Relaxed surfaces of CaEu2Zn (P4/mmm)

Miller indices refer to the conventional cell with roughly a = 3.8 Å, c = 9.5 Å. A slab's termination, or an adsorbate's site, needn't be the most stable one. Unless it was free, the lattice is the bulk crystal's, which may come from another functional.

A (001) slab (4 Ca, 8 Eu and 4 Zn atoms), relaxed in r2SCAN with the first 6 atoms held:
16
Lattice="3.746 0 0 0 7.6364 0 0 0 31.6952" pbc="T T F"
Ca 0 0 14.33
Ca 0 3.818 14.33
Eu 1.873 1.909 17.365
Eu 1.873 5.727 17.365
Zn 0 0 19.148
Zn 0 3.818 19.148
Eu 1.873 1.909 7.711
Eu 1.873 5.727 7.711
Zn 0 0 9.454
Zn 0 3.818 9.454
Eu 1.873 1.909 11.267
Eu 1.873 5.727 11.267
Eu 1.873 1.909 20.93
Eu 1.873 5.727 20.93
Ca 0 0 23.833
Ca 0 3.818 23.833

A (102) slab (8 Ca, 16 Eu and 8 Zn atoms), relaxed in r2SCAN with the first 16 atoms held:
32
Lattice="7.6364 0 0 -3.8182 12.2051 0 0 0 25.1002" pbc="T T F"
Eu 1.909 1.761 10.687
Eu 5.727 1.761 10.687
Ca 0 5.307 11.071
Ca 3.818 5.307 11.071
Zn 0 11.409 11.071
Zn 3.818 11.409 11.071
Eu -1.909 8.852 11.456
Eu 1.909 8.852 11.456
Eu -1.909 11.667 13.644
Eu 1.909 11.667 13.644
Ca 0 3.007 14.029
Ca 3.818 3.007 14.029
Zn 0 9.11 14.029
Zn 3.818 9.11 14.029
Eu -1.909 6.553 14.413
Eu 1.909 6.553 14.413
Eu 1.909 3.973 7.759
Eu 5.727 3.973 7.759
Ca 0 7.624 8.07
Ca 3.818 7.624 8.07
Zn 0 1.505 8.334
Zn 3.818 1.505 8.334
Eu -1.909 11.153 8.502
Eu 1.909 11.153 8.502
Eu -1.909 9.365 16.598
Eu 1.909 9.365 16.598
Zn 0 6.809 16.766
Zn 3.818 6.809 16.766
Ca 0 0.69 17.03
Ca 3.818 0.69 17.03
Eu 1.909 4.34 17.341
Eu 5.727 4.34 17.341

A (110) slab (8 Ca, 16 Eu and 8 Zn atoms), relaxed in r2SCAN:
32
Lattice="10.6979 0 0 -5.349 9.635 0 0 0 23.482" pbc="T T F"
Ca 0.138 0 7.745
Ca 5.487 0 7.745
Eu 2.737 2.975 7.741
Eu 8.086 2.975 7.741
Eu -2.612 6.66 7.741
Eu 2.737 6.66 7.741
Zn 0.038 4.817 7.924
Zn 5.387 4.817 7.924
Zn -2.507 4.817 10.307
Zn 2.842 4.817 10.307
Ca 2.845 0 10.399
Ca 8.194 0 10.399
Eu 0.151 3.01 10.435
Eu 5.5 3.01 10.435
Eu 0.151 6.625 10.435
Eu 5.5 6.625 10.435
Eu 2.881 3.01 13.047
Eu 8.229 3.01 13.047
Eu -2.468 6.625 13.047
Eu 2.881 6.625 13.047
Ca 0.187 0 13.083
Ca 5.536 0 13.083
Zn 0.19 4.817 13.175
Zn 5.539 4.817 13.175
Zn -2.355 4.817 15.558
Zn 2.994 4.817 15.558
Ca 2.893 0 15.737
Ca 8.242 0 15.737
Eu 0.294 2.975 15.741
Eu 5.643 2.975 15.741
Eu 0.294 6.66 15.741
Eu 5.643 6.66 15.741

A (103) slab (12 Ca, 24 Eu and 12 Zn atoms), relaxed in r2SCAN:
48
Lattice="3.746 0 0 0 29.936 0 0 0 30.2068" pbc="T T F"
Ca 0 2.795 7.941
Eu 1.873 29.32 8.797
Eu 1.873 14.372 8.896
Eu 1.873 9.337 9.073
Eu 1.873 24.256 9.065
Zn 0 11.859 9.297
Zn 0 26.781 9.284
Ca 0 5.839 10.205
Ca 0 20.823 10.193
Eu 1.873 2.407 11.26
Eu 1.873 17.368 11.297
Zn 0 14.764 11.432
Zn 0 29.715 11.371
Eu 1.873 12.171 11.707
Eu 1.873 27.144 11.671
Ca 0 8.757 12.619
Ca 0 23.742 12.591
Eu 1.873 5.354 13.734
Eu 1.873 20.303 13.702
Zn 0 2.752 13.887
Zn 0 17.697 13.894
Eu 1.873 0.144 14.009
Eu 1.873 15.096 14.062
Ca 0 11.679 15.122
Ca 0 26.665 15.084
Eu 1.873 23.249 16.145
Eu 1.873 8.265 16.198
Zn 0 5.656 16.322
Zn 0 20.649 16.314
Eu 1.873 3.054 16.474
Eu 1.873 18.042 16.505
Ca 0 14.603 17.616
Ca 0 29.588 17.587
Eu 1.873 11.202 18.535
Eu 1.873 26.174 18.499
Zn 0 8.631 18.835
Zn 0 23.582 18.774
Eu 1.873 6.002 18.948
Eu 1.873 20.977 18.911
Ca 0 2.568 20.003
Ca 0 17.52 20.014
Zn 0 11.564 20.922
Zn 0 26.485 20.909
Eu 1.873 14.087 21.143
Eu 1.873 29.005 21.135
Eu 1.873 23.974 21.311
Eu 1.873 9.027 21.41
Ca 0 5.614 22.265
